Relaxed point defects in Cu2Al2Si5Se6S4 (C2)

Each is one defect in a periodic cell, named by the atoms that it adds and removes. Nearby atoms may have rearranged, and its site needn't be the most stable one. Unless it was free, the lattice is the bulk crystal's, which may come from another functional.

One Se vacancy (Al6Cu6S12Se17Si15, charge -1, atomic moments summing to 0.5 μB), relaxed in r2SCAN+rVV10:
56
Lattice="0 10.4149 0 -8.0013 0 -7.9577 -8.0096 5.2074 7.9504" pbc="T T T"
Si -6.697 1.275 -6.515
Se -7.96 7.641 -5.504
Se -8.049 2.68 -5.314
S -5.478 10.378 -5.307
Cu -4.036 1.174 -4.001
Cu -9.322 6.388 -3.985
Al -11.855 9.103 -4.009
Al -6.818 9.091 -4
Cu -9.337 11.524 -3.994
Al -6.444 3.827 -3.909
S -7.856 5.155 -2.714
S -13.227 10.38 -2.721
Se -10.622 2.659 -2.64
S -13.391 5.129 -2.566
Se -5.273 7.856 -2.642
S -8.053 10.326 -2.558
S -2.701 5.076 -2.5
Se -10.729 7.639 -2.497
Se -5.333 2.376 -2.392
Si -6.641 6.439 -1.465
Si -12.031 11.688 -1.481
Si -1.59 1.451 -1.405
Si -9.289 9.021 -1.376
Si -3.693 3.588 -1.202
Si -5.267 5.105 -0.054
Se -8.034 7.626 -0.068
Se -13.388 12.867 -0.064
Si -0.094 0.055 -0.049
Se -13.319 7.649 0.023
Se -2.644 7.645 0.02
Si -10.682 10.384 -0.007
Se -7.995 12.86 0.012
Si -6.709 3.82 1.324
Si -1.393 9.039 1.334
Si -4.007 6.463 1.44
Si -12.056 9.003 1.368
Si -9.333 11.698 1.459
Se -5.253 12.834 2.417
S -7.947 5.116 2.522
Se -10.611 7.637 2.48
S -2.631 10.355 2.512
Se -5.405 7.87 2.601
S -13.277 10.301 2.57
Se -10.736 13.069 2.629
S -2.792 5.176 2.685
S -8.121 10.39 2.67
Al -4.167 3.885 3.949
Cu -6.66 11.63 3.942
Cu -6.687 6.326 3.966
Al -9.474 9.117 3.991
Cu -11.972 11.483 4.001
Al -9.199 14.332 3.984
S -10.589 5.166 5.241
Se -7.973 7.846 5.337
Se -8.057 12.852 5.462
Si -6.665 14.28 6.586

One S vacancy (Al6Cu6S11Se18Si15, charge +2), relaxed in r2SCAN+rVV10:
56
Lattice="0 10.4149 0 -8.0013 0 -7.9577 -8.0096 5.2074 7.9504" pbc="T T T"
Si -7.959 10.367 -7.858
Si -6.623 1.271 -6.429
Se -7.971 7.627 -5.508
Se -8.064 2.654 -5.326
S -5.426 10.321 -5.284
Cu -4.338 1.522 -4.228
Al -6.537 3.906 -3.971
Cu -9.373 6.402 -3.995
Al -11.91 9.111 -3.975
Al -6.835 9.071 -3.987
Cu -9.334 11.51 -3.975
S -7.911 5.184 -2.706
Se -5.251 7.856 -2.665
Se -10.613 2.647 -2.631
S -8.046 10.316 -2.551
S -13.365 5.108 -2.527
S -2.658 5.129 -2.483
Se -10.772 7.634 -2.492
Se -5.422 2.425 -2.418
Si -6.686 6.496 -1.507
Si -12.045 11.684 -1.495
Si -3.971 3.858 -1.379
Si -9.292 8.994 -1.401
Si -14.551 14.249 -1.288
Se -8.033 7.637 -0.058
Si -10.701 10.341 -0.058
Se -2.856 2.291 -0.043
Si -5.339 5.219 -0.028
Se -13.321 7.604 0.027
Se -2.71 7.721 0.039
Se -7.993 12.846 -0.035
Se -13.291 12.873 0.016
Si -6.71 3.808 1.269
Si -12.062 8.981 1.34
Si -1.436 9.028 1.409
Si -9.365 11.661 1.374
Si -4.016 6.503 1.47
S -7.948 5.037 2.543
Se -10.589 7.583 2.465
S -13.257 10.302 2.544
Se -5.341 12.827 2.485
S -2.799 5.165 2.646
Se -5.45 7.872 2.613
S -2.656 10.352 2.561
S -8.148 10.397 2.667
Se -10.679 13.049 2.655
Al -8.602 13.618 3.624
Cu -6.597 6.209 3.922
Al -9.556 9.138 3.93
Al -4.135 3.882 3.961
Cu -11.96 11.474 3.981
Cu -6.832 11.762 4.022
Se -7.954 7.808 5.203
S -5.308 10.434 5.218
Se -8.146 12.836 5.761
Si -9.036 6.863 6.867

One S vacancy (Al6Cu6S11Se18Si15, charge -2), loosely relaxed in r2SCAN+rVV10:
56
Lattice="0 10.4149 0 -8.0013 0 -7.9577 -8.0096 5.2074 7.9504" pbc="T T T"
Si -6.677 1.196 -6.479
Se -7.974 7.642 -5.489
Se -8.01 2.614 -5.239
S -5.464 10.414 -5.208
Cu -9.287 6.341 -3.967
Al -11.911 9.104 -4.031
Al -6.817 9.106 -4.013
Cu -9.383 11.492 -3.98
Al -6.352 3.689 -3.875
S -7.796 5.07 -2.73
Se -5.277 7.856 -2.651
Se -10.671 2.638 -2.625
S -2.691 5.153 -2.606
Se -10.78 7.604 -2.552
S -8.094 10.288 -2.551
Se -5.02 2.228 -2.465
Si -1.518 1.435 -1.498
Si -6.671 6.447 -1.497
Si -12.094 11.657 -1.476
Si -9.354 8.977 -1.408
Si -3.83 3.837 -1.315
Se -13.549 12.832 -0.152
Si -0.111 0.064 -0.06
Se -8.128 7.549 -0.106
Si -5.34 5.151 -0.029
Se -2.612 7.585 0.014
Si -10.721 10.319 -0.009
Se -7.951 12.801 -0.012
Se -2.376 2.904 0.147
Se -13.284 7.579 0.064
Si -6.754 3.81 1.333
Si -1.403 9.032 1.323
Si -12.018 8.917 1.432
Si -9.355 11.648 1.409
Si -4.014 6.472 1.451
S -7.981 5.129 2.447
Se -10.813 13.021 2.441
Se -5.438 7.889 2.544
S -2.658 10.333 2.502
Se -5.325 12.822 2.457
Se -10.598 7.545 2.595
S -13.305 10.217 2.568
S -8.128 10.384 2.649
S -2.844 5.195 2.741
Cu -6.727 6.334 3.909
Cu -12.01 11.517 3.904
Al -9.653 14.669 3.879
Al -4.225 3.87 3.965
Al -9.414 9.059 3.999
Cu -6.812 11.71 3.991
Cu -10.908 6.09 4.722
S -5.285 10.408 5.189
Se -8.294 13.056 5.313
S -5.448 5.128 5.367
Se -7.827 7.935 5.363
Si -6.798 14.281 6.49

One S vacancy (Al6Cu6S11Se18Si15, charge +1, atomic moments summing to 0.5 μB), relaxed in r2SCAN+rVV10:
56
Lattice="0 10.4149 0 -8.0013 0 -7.9577 -8.0096 5.2074 7.9504" pbc="T T T"
Si -6.686 1.296 -6.49
Se -7.969 7.625 -5.501
Se -8.066 2.683 -5.314
S -5.473 10.362 -5.313
Cu -4.307 1.489 -4.206
Cu -9.358 6.4 -3.985
Al -11.897 9.121 -3.983
Al -6.839 9.087 -4.003
Cu -9.333 11.522 -3.982
Al -6.498 3.867 -3.95
S -7.884 5.173 -2.71
Se -5.256 7.874 -2.671
Se -10.612 2.656 -2.627
S -8.048 10.324 -2.554
S -13.399 5.11 -2.543
S -2.688 5.115 -2.538
Se -10.769 7.638 -2.493
Se -5.387 2.397 -2.391
Si -6.662 6.484 -1.509
Si -12.035 11.689 -1.482
Si -9.29 9 -1.403
Si -3.916 3.826 -1.341
Si -14.577 14.261 -1.279
Se -8.033 7.622 -0.076
Se -2.693 2.457 0.011
Si -5.318 5.205 -0.027
Se -13.305 7.622 0.027
Se -2.699 7.696 0.046
Si -10.694 10.334 -0.043
Si -0.024 10.4 0.025
Se -13.298 12.878 0.012
Se -7.989 12.851 -0.011
Si -6.701 3.819 1.29
Si -12.043 8.966 1.367
Si -1.414 9.032 1.385
Si -9.359 11.657 1.395
Si -4.022 6.505 1.48
Se -10.567 7.567 2.481
S -13.261 10.287 2.545
Se -5.33 12.827 2.487
S -7.933 5.051 2.568
Se -5.444 7.881 2.622
S -2.645 10.349 2.552
S -2.812 5.178 2.676
S -8.139 10.395 2.672
Se -10.669 13.061 2.664
Al -8.608 13.648 3.658
Al -4.153 3.888 3.974
Cu -6.672 6.31 3.978
Al -9.48 9.083 3.976
Cu -11.982 11.49 3.966
Cu -6.827 11.77 4.017
S -5.288 10.447 5.218
Se -7.925 7.873 5.334
Se -8.139 12.802 5.766
Si -9.361 6.511 6.504

One S vacancy (Al6Cu6S11Se18Si15, charge -1, atomic moments summing to 0.5 μB), loosely relaxed in r2SCAN+rVV10:
56
Lattice="0 10.4149 0 -8.0013 0 -7.9577 -8.0096 5.2074 7.9504" pbc="T T T"
Si -6.7 1.223 -6.495
Se -7.978 7.627 -5.48
Se -8.039 2.644 -5.277
S -5.49 10.414 -5.239
Cu -9.304 6.33 -3.958
Al -11.897 9.101 -4.02
Al -6.836 9.11 -4.014
Cu -9.37 11.5 -3.986
Al -6.38 3.717 -3.92
S -7.795 5.071 -2.722
Se -5.283 7.864 -2.661
Se -10.671 2.624 -2.619
S -2.695 5.145 -2.568
Se -5.053 2.237 -2.523
Se -10.762 7.619 -2.526
S -8.079 10.314 -2.546
Si -6.663 6.453 -1.498
Si -12.1 11.646 -1.477
Si -9.329 9.002 -1.397
Si -3.873 3.81 -1.334
Si -0.104 0.02 -0.065
Se -8.099 7.569 -0.101
Se -13.538 12.804 -0.122
Si -5.346 5.146 -0.019
Se -2.618 7.588 0.021
Si -10.714 10.34 0.006
Se -7.989 12.848 -0.004
Se -2.51 2.67 0.068
Se -13.292 7.584 0.054
Si -1.405 9.016 1.339
Si -6.762 3.812 1.352
Si -12.027 8.917 1.414
Si -9.368 11.698 1.439
Si -4.007 6.462 1.456
S -7.971 5.175 2.463
S -2.649 10.331 2.509
Se -5.334 12.829 2.471
Se -10.814 13.091 2.508
Se -10.557 7.554 2.554
Se -5.423 7.878 2.56
S -13.271 10.235 2.564
S -2.827 5.167 2.72
S -8.142 10.41 2.661
Cu -6.713 6.349 3.942
Cu -11.993 11.526 3.929
Al -9.522 14.657 3.905
Al -4.21 3.87 3.973
Al -9.426 9.089 3.998
Cu -6.807 11.702 3.999
Cu -10.944 6.146 4.613
S -5.293 10.392 5.195
Se -8.277 13.068 5.338
S -5.43 5.131 5.384
Se -7.864 7.922 5.373
Si -9.496 6.543 6.381
Si -6.744 14.267 6.519

One interstitial Cu atom (Al6Cu7S12Se18Si15, charge +1), relaxed in r2SCAN+rVV10:
58
Lattice="0 10.4149 0 -8.0013 0 -7.9577 -8.0096 5.2074 7.9504" pbc="T T T"
Si -9.352 9.03 -6.589
Si -6.596 1.273 -6.523
Se -7.9 7.654 -5.489
S -5.416 10.418 -5.259
Se -7.988 2.624 -5.246
Cu -9.281 6.462 -3.96
Al -11.81 9.115 -3.957
Al -6.789 9.127 -3.979
Al -6.46 3.991 -3.947
Cu -9.356 11.492 -3.946
S -7.866 5.21 -2.672
S -13.196 10.394 -2.698
Se -10.582 2.681 -2.619
Se -5.239 7.906 -2.617
Se -5.385 2.453 -2.492
S -2.676 5.145 -2.521
S -13.356 5.156 -2.529
S -8.018 10.351 -2.529
Se -10.698 7.647 -2.448
Si -6.645 6.525 -1.457
Si -11.99 11.696 -1.466
Si -3.964 3.857 -1.398
Si -14.581 14.238 -1.363
Si -9.257 9.046 -1.347
Se -2.808 2.315 -0.088
Si -5.32 5.199 0.004
Se -2.579 7.639 0.026
Se -13.309 7.709 0.021
Se -7.996 7.675 -0.025
Si -10.648 10.409 0.009
Se -13.331 12.866 -0.033
Se -7.955 12.883 0.041
Si -15.977 15.601 -0.009
Si -6.716 3.843 1.373
Si -3.981 6.532 1.438
Si -12.033 9.049 1.372
Si -9.306 11.717 1.474
Cu -1.787 3.615 1.554
Se -10.589 7.652 2.46
S -2.601 10.339 2.527
S -13.268 10.384 2.528
Se -5.261 12.868 2.472
S -7.94 5.153 2.552
Se -5.362 7.887 2.64
Se -10.715 13.104 2.625
S -2.756 5.225 2.733
S -8.097 10.409 2.692
Al -4.156 3.884 4.009
Cu -6.648 6.334 3.989
Cu -11.969 6.437 3.971
Al -9.471 9.125 3.959
Cu -11.976 11.548 3.99
Cu -6.644 11.627 3.984
Al -9.157 14.311 3.981
S -10.533 5.188 5.252
Se -7.915 7.919 5.342
Se -8.032 12.857 5.495
Si -9.282 6.47 6.442

One interstitial Cu atom (Al6Cu7S12Se18Si15, charge -1), relaxed in r2SCAN+rVV10:
58
Lattice="0 10.4149 0 -8.0013 0 -7.9577 -8.0096 5.2074 7.9504" pbc="T T T"
Si -6.669 1.062 -6.316
Se -7.934 7.703 -5.479
Se -8.038 2.636 -5.253
S -5.291 10.342 -5.1
Cu -3.993 1.352 -3.968
Cu -9.319 6.432 -3.993
Al -11.843 9.11 -3.963
Al -6.498 3.904 -3.941
Al -6.773 9.105 -3.94
Cu -9.343 11.51 -3.935
S -7.896 5.178 -2.689
S -13.229 10.389 -2.69
Se -10.614 2.683 -2.625
S -13.375 5.149 -2.575
Se -5.266 7.849 -2.573
S -2.706 5.16 -2.544
Se -10.741 7.621 -2.464
S -8.047 10.326 -2.512
Se -5.385 2.459 -2.418
Si -12.016 11.706 -1.473
Si -6.674 6.452 -1.443
Si -9.304 9.013 -1.355
Si -14.642 14.306 -1.355
Si -3.91 3.836 -1.338
Se -2.501 2.404 -0.152
Se -13.362 12.885 -0.064
Si -5.318 5.183 0.02
Si -16 5.3 -0.012
Se -8.05 7.623 -0.034
Se -2.611 7.679 0.046
Si -10.694 10.387 -0.016
Se -7.976 12.867 0.02
Se -13.482 7.638 0.111
Si -12.103 9.047 1.343
Si -1.356 9.107 1.347
Si -6.722 3.811 1.359
Si -9.335 11.684 1.439
Si -3.974 6.516 1.457
Se -10.627 7.68 2.434
S -7.964 5.109 2.536
S -13.314 10.357 2.549
Se -5.266 12.839 2.452
Se -5.377 7.913 2.597
S -2.627 10.356 2.562
Se -10.746 13.068 2.567
S -2.773 5.192 2.675
S -8.118 10.412 2.685
Cu -6.623 6.31 3.901
Al -9.509 9.138 3.946
Al -4.152 3.905 3.952
Cu -12.005 11.545 3.964
Cu -6.676 11.644 3.983
Al -9.235 14.296 3.964
S -10.765 15.491 5.112
Se -7.966 7.845 5.211
Se -8.063 12.888 5.487
Si -9.326 6.222 6.256
Cu -8.003 7.703 7.899

One interstitial Cu atom (Al6Cu7S12Se18Si15, charge -2, atomic moments summing to 0.4 μB), relaxed in r2SCAN+rVV10:
58
Lattice="0 10.4149 0 -8.0013 0 -7.9577 -8.0096 5.2074 7.9504" pbc="T T T"
Si -9.34 9.113 -6.613
Si -6.688 1.036 -6.294
Se -7.929 7.71 -5.463
Se -8.039 2.643 -5.248
S -5.281 10.352 -5.071
Cu -9.318 6.441 -3.98
Al -11.839 9.116 -3.955
Al -6.487 3.906 -3.944
Al -6.77 9.114 -3.921
Cu -9.344 11.506 -3.928
S -7.882 5.175 -2.698
S -13.225 10.396 -2.69
Se -10.621 2.678 -2.617
S -13.383 5.155 -2.572
Se -5.268 7.834 -2.577
S -2.699 5.164 -2.542
Se -10.742 7.634 -2.459
S -8.06 10.318 -2.5
Se -5.356 2.487 -2.41
Si -6.664 6.434 -1.43
Si -12.027 11.713 -1.448
Si -3.891 3.858 -1.296
Si -9.317 9.02 -1.315
Si -14.662 14.33 -1.342
Se -2.532 2.348 -0.19
Se -13.382 12.907 -0.069
Si -5.316 5.193 0.005
Se -8.037 7.615 -0.048
Si -10.703 10.407 -0.036
Se -7.962 12.859 0.008
Se -13.516 7.628 0.13
Se -2.605 7.681 0.052
Si -6.708 3.813 1.343
Si -12.095 9.044 1.316
Si -3.982 6.52 1.449
Si -9.333 11.677 1.417
Se -10.616 7.691 2.427
S -7.95 5.107 2.524
S -13.3 10.348 2.54
Se -5.262 12.846 2.46
Se -10.741 13.061 2.542
Se -5.378 7.923 2.591
S -2.62 10.352 2.565
S -2.787 5.209 2.69
S -8.124 10.414 2.688
Cu -6.621 6.314 3.896
Al -9.226 14.287 3.936
Al -4.154 3.908 3.969
Cu -11.984 6.585 3.985
Al -9.51 9.136 3.956
Cu -11.995 11.535 3.954
Cu -6.676 11.646 3.982
S -10.769 15.462 5.062
Se -7.983 7.821 5.221
Se -8.062 12.901 5.476
Si -9.339 6.166 6.244
Si -8 5.314 7.937
Cu -8.033 7.689 7.898

One interstitial Al atom (Al7Cu6S12Se18Si15, charge +1), relaxed in r2SCAN+rVV10:
58
Lattice="0 10.4149 0 -8.0013 0 -7.9577 -8.0096 5.2074 7.9504" pbc="T T T"
Si -9.36 9.012 -6.581
Si -6.633 1.275 -6.47
Se -7.917 7.648 -5.45
Se -8.047 2.64 -5.258
S -5.435 10.404 -5.232
Cu -9.319 6.407 -3.958
Al -11.835 9.096 -3.954
Cu -9.374 11.469 -3.963
Cu -3.978 1.208 -3.945
Al -6.482 3.897 -3.91
Cu -3.984 6.334 -3.945
Al -6.791 9.115 -3.939
S -7.884 5.165 -2.664
S -13.219 10.371 -2.685
Se -10.599 2.647 -2.617
Se -5.257 7.879 -2.578
S -13.352 5.121 -2.532
S -2.705 5.127 -2.513
Se -10.721 7.623 -2.453
S -8.052 10.334 -2.518
Se -5.381 2.398 -2.415
Si -12.005 11.672 -1.457
Si -6.682 6.488 -1.447
Si -14.589 14.228 -1.352
Si -3.967 3.832 -1.35
Si -9.287 9.019 -1.338
Se -2.649 2.475 -0.008
Si -5.355 5.179 0.025
Se -8.038 7.639 -0.017
Se -2.597 7.589 0.047
Se -13.349 7.692 0.039
Si -10.67 10.388 0.029
Se -13.347 12.843 -0.023
Si -15.979 15.592 0.012
Se -7.998 12.876 0.056
Al -0.719 4.765 0.526
Si -6.741 3.815 1.394
Si -12.062 9.026 1.388
Si -4.023 6.5 1.48
Si -9.334 11.706 1.496
Se -10.617 7.631 2.481
S -2.628 10.313 2.516
Se -5.282 12.831 2.468
S -7.959 5.126 2.584
Se -5.398 7.887 2.64
S -13.287 10.334 2.584
Se -10.743 13.1 2.648
S -2.773 5.182 2.683
S -8.121 10.394 2.705
Al -4.148 3.853 3.983
Cu -6.645 6.311 3.998
Al -9.488 9.104 3.971
Cu -6.664 11.611 3.995
Al -9.189 14.301 4.019
S -10.56 5.178 5.31
Se -7.924 7.887 5.34
Se -8.049 12.84 5.518
Si -9.306 6.472 6.484

One interstitial Al atom (Al7Cu6S12Se18Si15, charge +3), relaxed in r2SCAN+rVV10:
58
Lattice="0 10.4149 0 -8.0013 0 -7.9577 -8.0096 5.2074 7.9504" pbc="T T T"
Si -6.791 1.272 -6.433
Se -7.978 7.647 -5.453
Se -8.125 2.721 -5.313
S -5.453 10.435 -5.338
Cu -4.073 1.273 -3.995
Al -11.721 8.875 -4.037
Al -6.805 9.125 -3.988
Al -6.529 3.878 -3.897
Cu -9.365 6.42 -3.938
Cu -9.364 11.542 -3.942
S -7.884 5.204 -2.667
Se -10.661 2.689 -2.55
Se -5.249 7.919 -2.63
S -2.728 5.144 -2.498
S -8.038 10.363 -2.541
Se -5.424 2.39 -2.407
S -13.41 4.971 -2.326
Se -10.713 7.594 -2.34
Si -6.65 6.518 -1.47
Si -11.969 11.624 -1.476
Si -3.977 3.805 -1.344
Si -9.211 9.029 -1.334
Al -14.501 9.573 -1.231
Se -13.843 12.174 -0.164
Se -2.666 2.499 0.027
Si -5.34 5.189 0.001
Se -7.952 7.691 -0.004
Se -13.351 7.789 0.034
Si -0.045 10.336 0.031
Si -10.611 10.4 0.007
Se -8.037 13.001 0.025
Se -2.678 7.664 0.06
Si -6.748 3.877 1.383
Si -1.441 9.015 1.41
Si -9.355 11.808 1.439
Si -3.987 6.439 1.475
Si -11.987 9.131 1.455
Se -10.611 7.636 2.469
Se -5.313 12.866 2.471
S -7.929 5.206 2.623
S -13.297 10.339 2.611
S -2.658 10.329 2.59
S -8.159 10.429 2.614
Se -10.84 13.149 2.552
S -2.801 5.166 2.749
Se -5.405 7.786 2.68
Al -9.561 9.234 3.914
Cu -6.756 11.655 3.927
Al -9.286 14.375 3.905
Al -4.207 3.899 3.998
Cu -11.979 11.564 3.99
Cu -6.545 6.222 4.122
S -5.161 10.372 5.06
S -10.547 5.319 5.221
Se -7.91 7.985 5.354
Se -8.26 12.807 5.387
Si -9.387 6.492 6.578
Si -6.81 14.062 6.586

One interstitial Al atom (Al7Cu6S12Se18Si15, charge -1), relaxed in r2SCAN+rVV10:
58
Lattice="0 10.4149 0 -8.0013 0 -7.9577 -8.0096 5.2074 7.9504" pbc="T T T"
Si -6.668 1.26 -6.473
Se -7.946 7.623 -5.476
Se -7.998 2.631 -5.219
S -5.456 10.41 -5.21
Cu -9.356 6.378 -3.994
Al -6.84 9.111 -3.968
Cu -9.343 11.481 -3.975
Cu -4.028 1.251 -3.902
Al -6.385 3.849 -3.865
Al -11.866 9.052 -3.933
Se -10.634 2.656 -2.669
S -7.895 5.135 -2.727
Se -5.313 7.843 -2.651
S -13.24 10.37 -2.705
S -13.402 5.112 -2.563
S -8.069 10.32 -2.508
Se -10.738 7.586 -2.448
Se -5.12 2.626 -2.296
Si -6.727 6.453 -1.483
Si -12.018 11.671 -1.495
Si -14.606 14.2 -1.363
Si -9.314 9.008 -1.348
Si -3.556 4.117 -1.078
Se -13.342 12.83 -0.053
Al -1.319 4.85 0.027
Si -5.393 5.209 -0.023
Se -13.339 7.605 0.008
Se -8.071 7.618 -0.049
Se -2.696 7.642 0.047
Si -10.701 10.378 -0.016
Se -7.987 12.875 -0.025
Si -15.989 15.55 -0.012
Se -2.739 1.965 0.077
Si -6.756 3.844 1.318
Si -12.1 9.009 1.339
Si -1.381 9.005 1.367
Si -9.342 11.712 1.409
Si -4.133 6.528 1.469
Se -5.323 12.841 2.431
Se -10.654 7.643 2.459
S -13.396 10.3 2.456
Se -10.744 13.154 2.495
S -7.971 5.112 2.555
S -2.627 10.258 2.587
S -8.123 10.392 2.609
S -2.859 5.209 2.651
Se -5.471 7.921 2.675
Cu -12.105 11.596 3.748
Al -4.198 3.867 3.937
Al -9.526 9.158 3.917
Cu -6.72 6.332 4.006
Cu -6.698 11.601 3.952
Al -9.203 14.264 3.956
S -10.723 10.542 5.158
S -10.583 15.512 5.211
Se -8.061 7.867 5.343
Se -8.07 12.82 5.491
Si -9.384 6.348 6.503

One interstitial Al atom (Al7Cu6S12Se18Si15, charge +2, atomic moments summing to 0.4 μB), relaxed in r2SCAN+rVV10:
58
Lattice="0 10.4149 0 -8.0013 0 -7.9577 -8.0096 5.2074 7.9504" pbc="T T T"
Si -6.764 1.268 -6.428
Se -7.978 7.645 -5.46
Se -8.109 2.72 -5.32
S -5.466 10.417 -5.294
Cu -4.044 1.238 -3.979
Al -11.826 8.992 -3.985
Al -6.821 9.108 -3.978
Cu -9.35 11.517 -3.985
Al -6.529 3.896 -3.921
Cu -9.361 6.409 -3.946
S -7.904 5.184 -2.669
S -13.26 10.37 -2.697
Se -10.648 2.649 -2.62
Se -5.266 7.886 -2.627
S -2.716 5.152 -2.527
S -8.047 10.36 -2.545
Se -5.404 2.417 -2.43
S -13.38 5.096 -2.443
Se -10.733 7.624 -2.398
Si -6.678 6.5 -1.466
Si -3.966 3.834 -1.358
Si -9.256 9.044 -1.353
Si -12.013 11.731 -1.406
Al -14.794 9.393 -1.106
Se -2.658 2.514 -0.003
Si -5.344 5.192 0.009
Se -13.31 7.649 0.033
Se -2.669 7.648 0.039
Se -7.999 7.685 -0.024
Si -10.651 10.411 0.007
Si -0.045 10.363 0.038
Se -13.494 12.736 0.001
Se -7.998 12.902 0.023
Si -6.735 3.824 1.366
Si -1.445 9.006 1.399
Si -12.029 9.095 1.412
Si -3.997 6.472 1.477
Si -9.342 11.757 1.46
Se -10.634 7.627 2.451
Se -5.303 12.84 2.484
S -7.955 5.139 2.562
Se -5.42 7.858 2.632
S -13.319 10.343 2.558
S -2.673 10.328 2.571
Se -10.774 13.123 2.603
S -2.808 5.179 2.727
S -8.142 10.412 2.662
Al -9.564 9.188 3.909
Al -4.195 3.901 3.986
Cu -6.569 6.225 3.976
Cu -12.001 11.545 3.965
Cu -6.726 11.639 3.98
Al -9.215 14.321 3.969
S -10.572 5.228 5.239
Se -7.97 7.815 5.237
Se -8.127 12.845 5.495
Si -9.413 6.456 6.551
Si -6.675 14.199 6.621

One interstitial Si atom (Al6Cu6S12Se18Si16, charge +2), relaxed in r2SCAN+rVV10:
58
Lattice="0 10.4149 0 -8.0013 0 -7.9577 -8.0096 5.2074 7.9504" pbc="T T T"
Si -9.334 8.995 -6.604
Si -6.62 1.286 -6.528
Se -7.883 7.646 -5.474
Se -8.101 2.639 -5.24
S -5.466 10.481 -5.21
Cu -9.288 6.403 -3.99
Al -11.803 9.097 -3.96
Cu -9.436 11.426 -3.962
Al -6.463 3.967 -3.891
Cu -4.001 6.33 -3.94
Al -6.802 9.126 -3.949
S -13.204 10.37 -2.708
Se -10.59 2.635 -2.611
S -13.323 5.123 -2.556
S -7.879 5.193 -2.643
Se -5.247 7.907 -2.592
S -2.691 5.14 -2.519
Se -10.694 7.614 -2.466
S -8.057 10.348 -2.529
Se -5.383 2.417 -2.414
Si -12.008 11.66 -1.453
Si -3.979 3.883 -1.375
Si -6.669 6.538 -1.439
Si -14.563 14.229 -1.373
Si -9.278 9.027 -1.336
Se -2.677 2.463 0.03
Si -5.352 5.203 0.019
Se -2.533 7.562 0.004
Se -8.006 7.688 -0.001
Se -13.38 7.751 0.014
Si -10.67 10.39 0.029
Se -13.339 12.849 -0.032
Se -8.014 12.908 0.044
Si -15.962 15.585 -0.01
Si -1.118 4.31 1.025
Si -6.756 3.839 1.382
Si -3.975 6.519 1.416
Si -12.06 9.035 1.389
Si -9.334 11.722 1.489
Se -5.286 12.83 2.427
Se -10.611 7.631 2.462
S -2.632 10.297 2.463
S -7.967 5.146 2.579
S -13.3 10.355 2.561
S -2.707 5.118 2.658
Se -5.339 7.833 2.65
S -8.118 10.406 2.694
Se -10.747 13.102 2.659
Al -4.169 3.777 4
Cu -6.655 6.307 4.007
Cu -11.964 6.456 4.014
Al -9.485 9.112 3.951
Cu -6.652 11.616 3.982
Al -9.189 14.313 4.02
S -10.558 5.209 5.327
Se -7.905 7.922 5.342
Se -8.031 12.849 5.504
Si -9.253 6.48 6.46

One interstitial Si atom (Al6Cu6S12Se18Si16, charge +4), relaxed in r2SCAN+rVV10:
58
Lattice="0 10.4149 0 -8.0013 0 -7.9577 -8.0096 5.2074 7.9504" pbc="T T T"
Si -6.646 1.334 -6.406
Si -9.227 8.947 -6.375
Se -7.752 7.601 -5.356
Se -8.095 2.695 -5.332
S -5.454 10.384 -5.275
Cu -4.09 1.313 -4.007
Cu -3.984 6.347 -3.958
Cu -9.314 6.451 -3.963
Al -11.83 9.074 -3.958
Cu -9.35 11.512 -4.017
Al -6.511 3.88 -3.943
Al -6.731 9.158 -3.831
S -7.888 5.195 -2.702
S -13.254 10.323 -2.698
Se -10.607 2.637 -2.626
S -13.325 5.224 -2.63
S -2.711 5.126 -2.524
Se -10.739 7.606 -2.452
Se -5.192 7.888 -2.517
S -8.077 10.374 -2.522
Se -5.426 2.388 -2.391
Si -6.698 6.51 -1.458
Si -12.037 11.659 -1.505
Si -3.953 3.82 -1.363
Si -9.292 9.027 -1.366
Si -14.478 14.339 -1.42
Si -1.582 8.918 -1.283
Se -13.464 12.812 -0.113
Se -2.695 2.454 0
Si -5.39 5.149 -0.037
Se -13.362 7.618 0.026
Se -8.036 7.677 -0.036
Si -10.715 10.356 -0.013
Se -8.019 12.843 -0.001
Se -2.252 7.301 0.221
Si -6.771 3.797 1.311
Si -12.087 8.976 1.369
Si -9.394 11.71 1.419
Si -4.195 6.396 1.556
S -7.933 5.249 2.413
Se -10.599 7.566 2.455
Se -5.411 8.023 2.504
S -2.587 10.282 2.494
Se -5.318 12.877 2.483
Se -10.853 13.118 2.521
S -13.265 10.304 2.572
S -2.795 5.225 2.659
S -8.212 10.407 2.676
Al -9.246 14.402 3.65
Cu -6.584 11.422 3.818
Cu -6.606 6.391 3.855
Al -4.111 3.882 3.966
Al -9.541 9.102 3.952
S -10.534 5.182 5.272
Se -7.891 7.92 5.26
Se -8.072 12.975 5.279
Si -9.253 6.676 6.54
Si -7.996 15.572 7.908
